Relaxed structures from a DFT study of the ligand transfer F* + HCl → Cl* + HF, which hands Cl to a top Al atom (originally bonded to 2 O and 2 F) on amorphous Al2O3 with 7.2 F per nm²

They can include metastable forms and reference structures, such as a clean host or a free molecule. Learned potentials proposed many of the starting structures, and made any amorphous part.

A slab (Al36F8H6O53), relaxed in r2SCAN+rVV10 with the first 52 atoms held:
103
Lattice="10.3634 0 0 -0.0736 10.699 0 0 0 25" pbc="T T F"
H 0.559 4.656 6
H 9.607 0.713 6.199
H 5.632 10.403 6.731
O 0.467 5.129 6.829
O 9.748 10.666 6.761
H 9.216 6.821 7.071
O 5.081 10.394 7.52
H 5.85 3.325 7.611
H 1.074 0.032 7.696
O 8.667 6.339 7.703
O 9.895 2.857 7.856
O 7.309 9.059 7.923
O 7.394 1.112 8.008
O 5.21 2.731 8.013
O 2.407 3.369 8.13
Al 9.449 4.684 8.081
Al 1.776 5.05 8.104
O 2.843 6.349 8.106
Al 8.641 10.293 8.097
O 1.708 0.529 8.281
Al 1.059 2.227 8.485
Al 5.694 1.061 8.626
O 7.882 4.029 8.639
O 9.609 8.793 8.656
Al 8.473 2.212 8.85
Al 5.698 9.097 8.78
Al 8.071 7.672 8.858
O 3.776 9.044 9.201
Al 3.864 3.176 9.336
O 0.419 4.942 9.326
O 9.387 0.712 9.424
Al 3.141 7.388 9.432
O 4.031 1.361 9.509
O 6.329 7.542 9.528
Al 2.936 10.63 9.5
O 5.972 10.427 9.972
Al 6.879 4.149 10.114
O 0.801 2.328 10.245
O 5.134 4.168 10.174
Al 10.305 8.272 10.16
O 1.593 7.613 10.329
O 9.011 7.104 10.36
O 7.605 2.534 10.503
O 2.728 4.054 10.619
Al 0.226 0.58 10.739
O 4.096 6.629 10.674
Al 0.954 4.024 10.781
O 1.936 10.629 10.955
O 7.274 5.504 11.122
Al 5.875 6.843 11.183
O 9.971 9.604 11.252
Al 4.009 4.947 11.604
Al 5.907 10.125 11.65
Al 8.89 5.892 11.679
O 10.034 4.494 11.903
Al 1.989 7.335 12.037
Al 8.093 1.86 12.082
O 9.794 1.279 12.245
O 6.335 8.456 12.197
O 2.368 5.736 12.419
O 6.952 0.589 12.543
O 5.287 5.87 12.578
O 4.434 10.581 12.575
O 0.32 7.495 12.704
Al 2.588 10.453 12.691
Al 10.046 9.175 12.932
O 2.828 8.538 13.036
O 8.031 3.183 13.238
O 3.721 3.943 13.182
O 2.309 1.519 13.271
O 8.702 5.898 13.498
O 0.948 10.202 13.549
Al 0.541 1.226 13.692
Al 9.628 4.151 13.745
Al 5.521 0.527 13.94
Al 7.025 8.545 13.895
O 8.765 8.595 13.922
Al 2.43 4.945 14.033
O 5.482 2.272 14.12
Al 3.629 2.438 14.098
Al 5.192 5.904 14.29
Al 10.151 6.817 14.323
O 0.677 5.24 14.383
O 0.003 2.656 14.546
Al 6.93 3.132 14.65
O 6.489 7.11 14.749
Al 2.874 7.921 14.714
O 3.509 6.26 14.796
O 6.536 10.065 14.77
F 9.487 0.291 14.964
F 3.982 0.736 14.951
O 6.233 4.71 15.066
Al 7.718 5.789 15.087
F 1.164 7.737 15.169
F 2.713 3.476 15.26
O 8.639 4.272 15.445
Al 7.921 0.131 15.731
O 7.707 1.895 15.75
F 3.721 8.913 15.705
F 9.068 6.775 15.788
Al 9.309 2.739 15.993
F 8.045 10.022 17.141
F 10.008 2.405 17.434

A slab (Al36ClF8H7O53), relaxed in r2SCAN+rVV10 with the first 52 atoms held:
105
Lattice="10.3634 0 0 -0.0736 10.699 0 0 0 25" pbc="T T F"
H 0.559 4.656 6
H 9.607 0.713 6.199
H 5.632 10.403 6.731
O 0.467 5.129 6.829
O 9.748 10.666 6.761
H 9.216 6.821 7.071
O 5.081 10.394 7.52
H 5.85 3.325 7.611
H 1.074 0.032 7.696
O 8.667 6.339 7.703
O 9.895 2.857 7.856
O 7.309 9.059 7.923
O 7.394 1.112 8.008
O 5.21 2.731 8.013
O 2.407 3.369 8.13
Al 9.449 4.684 8.081
Al 1.776 5.05 8.104
O 2.843 6.349 8.106
Al 8.641 10.293 8.097
O 1.708 0.529 8.281
Al 1.059 2.227 8.485
Al 5.694 1.061 8.626
O 7.882 4.029 8.639
O 9.609 8.793 8.656
Al 8.473 2.212 8.85
Al 5.698 9.097 8.78
Al 8.071 7.672 8.858
O 3.776 9.044 9.201
Al 3.864 3.176 9.336
O 0.419 4.942 9.326
O 9.387 0.712 9.424
Al 3.141 7.388 9.432
O 4.031 1.361 9.509
O 6.329 7.542 9.528
Al 2.936 10.63 9.5
O 5.972 10.427 9.972
Al 6.879 4.149 10.114
O 0.801 2.328 10.245
O 5.134 4.168 10.174
Al 10.305 8.272 10.16
O 1.593 7.613 10.329
O 9.011 7.104 10.36
O 7.605 2.534 10.503
O 2.728 4.054 10.619
Al 0.226 0.58 10.739
O 4.096 6.629 10.674
Al 0.954 4.024 10.781
O 1.936 10.629 10.955
O 7.274 5.504 11.122
Al 5.875 6.843 11.183
O 9.971 9.604 11.252
Al 4.009 4.947 11.604
Al 5.898 10.134 11.645
Al 8.884 5.892 11.699
O 10.036 4.494 11.909
Al 1.999 7.345 12.036
Al 8.093 1.864 12.085
O 6.306 8.46 12.178
O 9.794 1.276 12.253
O 2.382 5.751 12.43
O 6.947 0.596 12.541
O 5.292 5.86 12.572
O 4.429 10.6 12.568
O 0.328 7.506 12.722
Al 2.59 10.456 12.689
Al 10.042 9.186 12.935
O 2.843 8.548 13.033
O 3.723 3.928 13.163
O 2.317 1.526 13.261
O 8.036 3.177 13.254
O 8.732 5.893 13.534
O 0.947 10.21 13.554
Al 0.565 1.237 13.682
Al 9.62 4.144 13.762
Al 5.522 0.54 13.931
Al 7.004 8.558 13.861
O 8.719 8.707 13.895
Al 2.47 4.936 14.032
O 5.488 2.281 14.13
Al 3.639 2.435 14.095
Al 5.242 5.901 14.284
Al 10.233 6.753 14.31
O 0.719 5.187 14.385
O -0.002 2.637 14.553
Al 6.939 3.134 14.668
O 6.518 7.118 14.716
Al 2.929 7.911 14.702
O 3.555 6.249 14.791
O 6.5 10.062 14.758
F 3.978 0.74 14.944
F 9.546 0.274 15.136
O 6.257 4.713 15.087
Al 7.739 5.818 15.229
F 1.229 7.701 15.159
F 2.75 3.471 15.268
O 8.658 4.258 15.486
Al 7.918 0.073 15.713
F 3.769 8.903 15.7
O 7.701 1.85 15.753
F 9.19 6.824 15.756
Al 9.308 2.692 15.998
F 7.917 9.79 17.057
F 9.977 2.36 17.457
H 7.432 7.839 17.469
Cl 7.095 6.599 17.69

A slab (Al36ClF8H7O53), relaxed in r2SCAN+rVV10 with the first 52 atoms held:
105
Lattice="10.3634 0 0 -0.0736 10.699 0 0 0 25" pbc="T T F"
H 0.559 4.656 6
H 9.607 0.713 6.199
H 5.632 10.403 6.731
O 0.467 5.129 6.829
O 9.748 10.666 6.761
H 9.216 6.821 7.071
O 5.081 10.394 7.52
H 5.85 3.325 7.611
H 1.074 0.032 7.696
O 8.667 6.339 7.703
O 9.895 2.857 7.856
O 7.309 9.059 7.923
O 7.394 1.112 8.008
O 5.21 2.731 8.013
O 2.407 3.369 8.13
Al 9.449 4.684 8.081
Al 1.776 5.05 8.104
O 2.843 6.349 8.106
Al 8.641 10.293 8.097
O 1.708 0.529 8.281
Al 1.059 2.227 8.485
Al 5.694 1.061 8.626
O 7.882 4.029 8.639
O 9.609 8.793 8.656
Al 8.473 2.212 8.85
Al 5.698 9.097 8.78
Al 8.071 7.672 8.858
O 3.776 9.044 9.201
Al 3.864 3.176 9.336
O 0.419 4.942 9.326
O 9.387 0.712 9.424
Al 3.141 7.388 9.432
O 4.031 1.361 9.509
O 6.329 7.542 9.528
Al 2.936 10.63 9.5
O 5.972 10.427 9.972
Al 6.879 4.149 10.114
O 0.801 2.328 10.245
O 5.134 4.168 10.174
Al 10.305 8.272 10.16
O 1.593 7.613 10.329
O 9.011 7.104 10.36
O 7.605 2.534 10.503
O 2.728 4.054 10.619
Al 0.226 0.58 10.739
O 4.096 6.629 10.674
Al 0.954 4.024 10.781
O 1.936 10.629 10.955
O 7.274 5.504 11.122
Al 5.875 6.843 11.183
O 9.971 9.604 11.252
Al 4.009 4.947 11.604
Al 5.91 10.119 11.644
Al 8.89 5.89 11.677
O 10.032 4.492 11.903
Al 1.989 7.334 12.037
Al 8.108 1.858 12.08
O 6.341 8.453 12.192
O 9.81 1.283 12.253
O 2.365 5.735 12.421
O 6.955 0.588 12.537
O 5.284 5.871 12.577
O 4.436 10.58 12.56
O 0.319 7.491 12.694
Al 2.587 10.459 12.689
Al 10.046 9.173 12.931
O 2.834 8.532 13.048
O 8.027 3.178 13.237
O 3.719 3.951 13.193
O 2.313 1.512 13.298
O 8.682 5.892 13.493
O 0.957 10.187 13.542
Al 0.538 1.206 13.745
Al 9.619 4.144 13.745
Al 5.541 0.536 13.909
Al 7.026 8.533 13.889
O 8.77 8.551 13.916
Al 2.412 4.947 14.037
O 5.482 2.278 14.121
Al 3.628 2.443 14.112
Al 5.169 5.897 14.286
Al 10.113 6.825 14.312
O 0.657 5.245 14.381
O -0.013 2.656 14.574
Al 6.933 3.139 14.655
O 6.464 7.113 14.748
Al 2.824 7.915 14.72
F 9.416 0.274 14.822
O 3.492 6.272 14.805
O 6.53 10.055 14.756
F 4.026 0.7 14.942
O 6.211 4.71 15.066
Al 7.693 5.791 15.083
F 1.119 7.735 15.168
F 2.709 3.489 15.267
O 8.605 4.274 15.438
Al 7.915 0.133 15.703
O 7.708 1.893 15.758
F 9.038 6.767 15.79
F 3.53 8.945 15.798
Al 9.294 2.768 16.019
H 2.466 10.415 16.415
Cl 1.602 0.522 16.795
F 8.102 10.018 17.1
F 9.931 2.524 17.505

A slab (Al36ClF8H7O53), relaxed in r2SCAN+rVV10 with the first 52 atoms held:
105
Lattice="10.3634 0 0 -0.0736 10.699 0 0 0 25" pbc="T T F"
H 0.559 4.656 6
H 9.607 0.713 6.199
H 5.632 10.403 6.731
O 0.467 5.129 6.829
O 9.748 10.666 6.761
H 9.216 6.821 7.071
O 5.081 10.394 7.52
H 5.85 3.325 7.611
H 1.074 0.032 7.696
O 8.667 6.339 7.703
O 9.895 2.857 7.856
O 7.309 9.059 7.923
O 7.394 1.112 8.008
O 5.21 2.731 8.013
O 2.407 3.369 8.13
Al 9.449 4.684 8.081
Al 1.776 5.05 8.104
O 2.843 6.349 8.106
Al 8.641 10.293 8.097
O 1.708 0.529 8.281
Al 1.059 2.227 8.485
Al 5.694 1.061 8.626
O 7.882 4.029 8.639
O 9.609 8.793 8.656
Al 8.473 2.212 8.85
Al 5.698 9.097 8.78
Al 8.071 7.672 8.858
O 3.776 9.044 9.201
Al 3.864 3.176 9.336
O 0.419 4.942 9.326
O 9.387 0.712 9.424
Al 3.141 7.388 9.432
O 4.031 1.361 9.509
O 6.329 7.542 9.528
Al 2.936 10.63 9.5
O 5.972 10.427 9.972
Al 6.879 4.149 10.114
O 0.801 2.328 10.245
O 5.134 4.168 10.174
Al 10.305 8.272 10.16
O 1.593 7.613 10.329
O 9.011 7.104 10.36
O 7.605 2.534 10.503
O 2.728 4.054 10.619
Al 0.226 0.58 10.739
O 4.096 6.629 10.674
Al 0.954 4.024 10.781
O 1.936 10.629 10.955
O 7.274 5.504 11.122
Al 5.875 6.843 11.183
O 9.971 9.604 11.252
Al 4.009 4.947 11.604
Al 5.91 10.117 11.644
Al 8.89 5.889 11.678
O 10.03 4.489 11.904
Al 1.995 7.339 12.041
Al 8.087 1.862 12.084
O 9.789 1.288 12.23
O 6.343 8.451 12.194
O 2.369 5.737 12.419
O 6.939 0.593 12.542
O 4.43 10.577 12.549
O 5.286 5.871 12.577
O 0.327 7.496 12.7
Al 2.585 10.466 12.693
Al 10.048 9.176 12.934
O 2.831 8.539 13.061
O 3.73 3.952 13.194
O 2.289 1.537 13.253
O 8.015 3.172 13.253
O 8.688 5.886 13.497
O 0.949 10.207 13.552
Al 0.515 1.228 13.685
Al 9.618 4.152 13.751
Al 5.518 0.515 13.92
Al 7.033 8.524 13.891
O 8.778 8.543 13.915
Al 2.415 4.948 14.035
Al 3.612 2.436 14.093
O 5.46 2.25 14.166
Al 5.179 5.887 14.288
Al 10.12 6.833 14.318
O 0.664 5.252 14.382
O -0.001 2.658 14.553
Al 6.921 3.116 14.674
Al 2.849 7.915 14.732
F 9.394 0.3 14.811
O 3.5 6.262 14.804
O 6.475 7.101 14.751
O 6.526 10.042 14.753
F 3.937 0.663 14.886
O 6.222 4.699 15.071
Al 7.705 5.779 15.092
F 1.142 7.743 15.177
F 2.692 3.469 15.254
O 8.63 4.269 15.454
Al 7.894 0.124 15.736
O 7.714 1.892 15.779
F 9.047 6.766 15.794
F 3.65 8.888 15.8
Al 9.311 2.743 16.004
H 4.549 10.161 16.948
F 8.275 9.915 17.023
F 10.026 2.402 17.435
Cl 5.379 0.245 17.645

A slab (Al36ClF7H6O53), relaxed in r2SCAN+rVV10 with the first 52 atoms held:
103
Lattice="10.3634 0 0 -0.0736 10.699 0 0 0 25" pbc="T T F"
H 0.559 4.656 6
H 9.607 0.713 6.199
H 5.632 10.403 6.731
O 0.467 5.129 6.829
O 9.748 10.666 6.761
H 9.216 6.821 7.071
O 5.081 10.394 7.52
H 5.85 3.325 7.611
H 1.074 0.032 7.696
O 8.667 6.339 7.703
O 9.895 2.857 7.856
O 7.309 9.059 7.923
O 7.394 1.112 8.008
O 5.21 2.731 8.013
O 2.407 3.369 8.13
Al 9.449 4.684 8.081
Al 1.776 5.05 8.104
O 2.843 6.349 8.106
Al 8.641 10.293 8.097
O 1.708 0.529 8.281
Al 1.059 2.227 8.485
Al 5.694 1.061 8.626
O 7.882 4.029 8.639
O 9.609 8.793 8.656
Al 8.473 2.212 8.85
Al 5.698 9.097 8.78
Al 8.071 7.672 8.858
O 3.776 9.044 9.201
Al 3.864 3.176 9.336
O 0.419 4.942 9.326
O 9.387 0.712 9.424
Al 3.141 7.388 9.432
O 4.031 1.361 9.509
O 6.329 7.542 9.528
Al 2.936 10.63 9.5
O 5.972 10.427 9.972
Al 6.879 4.149 10.114
O 0.801 2.328 10.245
O 5.134 4.168 10.174
Al 10.305 8.272 10.16
O 1.593 7.613 10.329
O 9.011 7.104 10.36
O 7.605 2.534 10.503
O 2.728 4.054 10.619
Al 0.226 0.58 10.739
O 4.096 6.629 10.674
Al 0.954 4.024 10.781
O 1.936 10.629 10.955
O 7.274 5.504 11.122
Al 5.875 6.843 11.183
O 9.971 9.604 11.252
Al 4.009 4.947 11.604
Al 5.907 10.123 11.649
Al 8.89 5.891 11.679
O 10.034 4.493 11.903
Al 1.989 7.335 12.037
Al 8.093 1.86 12.082
O 9.794 1.279 12.244
O 6.336 8.456 12.198
O 2.368 5.737 12.418
O 6.951 0.588 12.541
O 5.287 5.87 12.578
O 4.434 10.581 12.575
O 0.322 7.495 12.702
Al 2.588 10.453 12.691
Al 10.047 9.175 12.932
O 2.826 8.54 13.037
O 8.03 3.182 13.238
O 3.72 3.944 13.182
O 2.309 1.521 13.268
O 8.701 5.896 13.498
O 0.945 10.205 13.551
Al 0.543 1.229 13.688
Al 9.626 4.15 13.745
Al 5.525 0.529 13.935
Al 7.027 8.545 13.896
O 8.768 8.585 13.92
Al 2.429 4.945 14.033
O 5.483 2.274 14.118
Al 3.63 2.438 14.098
Al 5.191 5.905 14.29
Al 10.149 6.817 14.32
O 0.676 5.239 14.382
O 0 2.652 14.548
Al 6.931 3.135 14.651
O 6.489 7.112 14.75
Al 2.873 7.922 14.715
O 3.508 6.261 14.796
O 6.538 10.067 14.769
F 3.982 0.738 14.948
F 9.468 0.282 14.968
O 6.231 4.712 15.067
Al 7.717 5.789 15.088
F 1.163 7.737 15.168
F 2.712 3.474 15.26
O 8.635 4.269 15.444
F 3.719 8.915 15.706
Al 7.91 0.13 15.754
O 7.702 1.896 15.754
F 9.069 6.77 15.788
Al 9.308 2.737 15.995
F 10.009 2.413 17.436
Cl 8.064 9.824 17.562
